Relaxed point defects in Lu4Al2O9 (P21/c)

Each is one defect in a periodic cell, named by the atoms that it adds and removes. Nearby atoms may have rearranged, and its site needn't be the most stable one. Unless it was free, the lattice is the bulk crystal's, which may come from another functional.

One interstitial Li atom (Al16LiLu32O72), relaxed in r2SCAN with the lattice free:
121
Lattice="-3.765 -0.0024 -10.5262 0.3339 -10.2508 21.0529 0.3187 10.271 21.0631" pbc="T T T"
O -2.75 -0.086 -6.921
Lu -2.818 -1.199 -2.964
O -2.725 -2.706 -1.204
O -2.798 0.057 -1.137
O -2.516 2.741 -0.414
Lu -2.677 -1.327 0.618
O -0.949 0.073 1.14
Al -2.875 3.394 1.168
O -2.45 -2.614 2.423
O -2.329 2.546 2.6
Lu -0.903 1.034 3.19
O -2.727 -0.081 3.682
Al -2.827 -1.788 3.929
Lu -2.61 3.901 4.408
O -1.164 2.401 5.047
O -2.292 -2.403 5.465
Lu -0.842 -3.897 6.127
O -2.647 -5.225 6.38
O -2.658 5.061 6.391
Al -0.611 1.778 6.579
O -0.722 0.073 6.824
Lu -2.548 -1.034 7.323
O -1.106 -2.537 7.927
O -0.982 2.599 8.091
Lu -2.613 -6.183 8.448
Lu -2.611 4.098 8.444
O -0.694 -5.069 8.912
O -0.707 5.187 8.953
Al -0.574 -3.395 9.36
O -2.499 -0.085 9.38
Lu -0.77 1.329 9.913
O -2.885 -7.512 10.322
O -2.851 2.73 10.31
O -0.953 -2.766 10.951
Lu -2.548 -1.256 11.356
Lu -2.582 9.026 11.416
O -0.673 -0.073 11.683
O -0.718 2.692 11.757
Al -2.326 3.373 11.842
Al -2.335 -6.901 11.85
O -2.443 -5.205 12.14
O -2.439 5.072 12.101
Lu -0.738 -3.96 12.812
Lu -0.751 6.326 12.807
O -2.819 -2.586 13.178
O -2.83 7.646 13.202
O -2.677 -7.738 13.371
O -2.714 2.559 13.357
Lu -0.639 1.182 13.503
O -2.388 -0.059 14.165
O -0.722 -5.248 14.641
O -0.678 -2.463 14.577
Al -2.286 -1.742 14.615
O -0.731 5.079 14.636
O -0.681 7.846 14.57
Al -2.304 8.515 14.628
Lu -2.55 -6.401 15.155
Lu -2.461 3.836 15.17
O -0.315 -8.025 15.404
O -0.457 2.397 15.36
O -2.673 -2.37 16.204
O -2.68 7.882 16.217
Lu -0.624 -3.825 16.412
Lu -0.626 6.481 16.415
O -2.434 -7.788 16.936
O -2.404 -5.04 16.941
Al -0.852 1.757 16.946
O -2.383 5.213 16.948
Al -0.837 -8.51 17.024
O -2.469 2.459 16.978
O -0.702 0.083 17.407
Lu -2.441 -1.193 18.076
O -0.398 -2.53 18.202
O -0.417 7.734 18.224
O -0.315 2.616 18.375
O -0.396 -7.61 18.453
Lu -2.371 -6.303 18.771
Lu -2.376 3.957 18.774
O -0.668 -5.051 19.459
O -0.673 5.203 19.488
Al -0.776 -3.354 19.712
Al -0.786 6.907 19.732
O -2.395 -2.699 19.841
O -2.431 0.065 19.908
Lu -0.569 -9.016 20.207
Lu -0.541 1.24 20.153
O -2.142 2.746 20.634
O -0.25 -2.741 21.253
O -0.258 7.53 21.273
Lu -2.344 -1.328 21.651
O -0.585 0.074 22.143
Al -2.543 3.386 22.213
O -2.429 -5.174 22.658
O -2.434 5.063 22.673
Lu -0.508 -4.075 23.117
Lu -0.512 6.168 23.124
O -2.112 -2.574 23.478
O -2.023 2.53 23.65
Lu -0.488 1.046 24.103
O -2.364 -0.044 24.729
Al -2.49 -1.758 24.987
O -0.473 -5.031 25.183
O -0.466 5.188 25.198
Lu -2.262 3.901 25.455
O -0.876 2.268 26.093
Li -2.314 1.062 26.155
O -1.982 -2.36 26.536
Lu -0.531 -3.848 27.185
Al -0.311 1.764 27.685
O -0.335 0.06 27.972
Lu -2.235 -1.001 28.462
O -0.776 -2.533 28.986
O -0.638 2.626 29.191
Al -0.25 -3.38 30.423
O -2.189 -0.063 30.494
Lu -0.432 1.31 30.952
O -0.621 -2.72 32.007
O -0.329 -0.065 32.741
O -0.4 2.703 32.769
Lu -0.385 1.211 34.506
O -0.457 0.081 38.548

One interstitial S atom (Al16Lu32O72S), relaxed in r2SCAN with the lattice free:
121
Lattice="-3.7847 0.0207 -10.4776 0.3818 -10.3455 20.962 0.3391 10.2926 20.9368" pbc="T T T"
O -2.76 -0.068 -6.838
Lu -2.784 -1.173 -2.983
O -2.723 -2.696 -1.226
O -2.732 0.072 -1.182
O -2.479 2.746 -0.431
Lu -2.645 -1.32 0.606
O -0.905 0.083 1.114
Al -2.881 3.4 1.141
O -2.422 -2.61 2.406
O -2.349 2.545 2.577
Lu -0.889 1.033 3.168
O -2.714 -0.076 3.651
Al -2.817 -1.783 3.909
Lu -2.619 3.885 4.408
O -1.164 2.38 5.041
O -2.261 -2.368 5.45
Lu -0.845 -3.896 6.083
O -2.631 -5.224 6.376
O -2.689 5.071 6.363
Al -0.614 1.773 6.575
O -0.702 0.072 6.857
Lu -2.513 -1.055 7.334
O -1.099 -2.573 7.905
O -0.981 2.631 8.069
Lu -2.594 -6.196 8.432
Lu -2.61 4.113 8.438
O -0.693 5.268 8.792
O -0.67 -5.102 8.939
Al -0.556 -3.407 9.342
O -2.465 -0.096 9.388
Lu -0.731 1.278 9.832
O -2.85 -7.575 10.279
O -2.899 2.731 10.265
O -0.919 -2.747 10.926
Lu -2.561 9.063 11.313
Lu -2.516 -1.23 11.443
O -0.558 -0.063 11.565
O -0.714 2.692 11.648
Al -2.309 -6.965 11.808
Al -2.334 3.348 11.79
O -2.42 -5.264 12.037
O -2.438 5.058 12.029
Lu -0.74 -3.993 12.749
Lu -0.736 6.32 12.726
O -2.794 7.688 13.097
O -2.8 -2.756 13.174
O -2.688 -7.804 13.306
O -2.704 2.516 13.302
Lu -0.574 1.189 13.386
O -2.237 -0.265 13.652
O -0.636 -2.486 14.521
O -0.724 5.052 14.549
O -0.652 7.838 14.505
Al -2.268 8.541 14.531
O -0.733 -5.246 14.568
Al -2.285 -1.879 14.59
Lu -2.473 -6.521 15.109
Lu -2.526 3.831 15.088
O -0.404 -7.926 15.285
O -0.452 2.337 15.289
S -3.209 0.002 15.519
O -2.663 7.912 16.116
O -2.534 -2.656 16.197
Lu -0.622 -3.895 16.346
Lu -0.628 6.441 16.302
Al -0.771 -8.585 16.867
O -2.394 -7.925 16.927
O -2.362 -5.198 16.875
Al -0.834 1.756 16.892
O -2.393 5.245 16.862
O -2.423 2.525 16.982
O -0.624 0.123 17.511
Lu -2.333 -1.286 17.997
O -0.372 -2.549 18.143
O -0.37 7.746 18.101
O -0.239 -7.728 18.296
O -0.263 2.649 18.284
Lu -2.333 -6.387 18.688
Lu -2.342 4.002 18.708
O -0.635 -5.099 19.382
O -0.652 5.227 19.4
Al -0.769 6.931 19.61
Al -0.71 -3.397 19.66
O -2.331 -2.737 19.771
O -2.457 0.02 19.763
Lu -0.51 1.185 19.996
Lu -0.478 -9.097 20.09
O -2.145 2.709 20.507
O -0.225 7.559 21.131
O -0.164 -2.772 21.183
Lu -2.316 -1.339 21.575
O -0.606 0.052 22.016
Al -2.53 3.391 22.078
O -2.404 -5.259 22.511
O -2.408 5.07 22.527
Lu -0.474 -4.182 23.006
Lu -0.481 6.184 22.984
O -2.076 -2.657 23.349
O -2 2.558 23.521
Lu -0.598 1.053 23.978
O -2.409 -0.101 24.533
Al -2.436 -1.807 24.852
O -0.442 5.255 25.032
O -0.443 -5.153 25.083
Lu -2.267 3.944 25.294
O -0.822 2.572 26.026
O -1.867 -2.426 26.385
Lu -0.468 -4.001 27.086
Al -0.273 1.898 27.51
O -0.349 0.111 27.646
Lu -2.211 -1.112 28.241
O -0.667 -2.513 28.832
O -0.666 2.573 29.053
Al -0.175 -3.415 30.255
O -2.115 -0.114 30.254
Lu -0.381 1.286 30.823
O -0.577 -2.801 31.84
O -0.303 -0.109 32.564
O -0.353 2.664 32.628
Lu -0.309 1.146 34.39
O -0.294 0.015 38.22
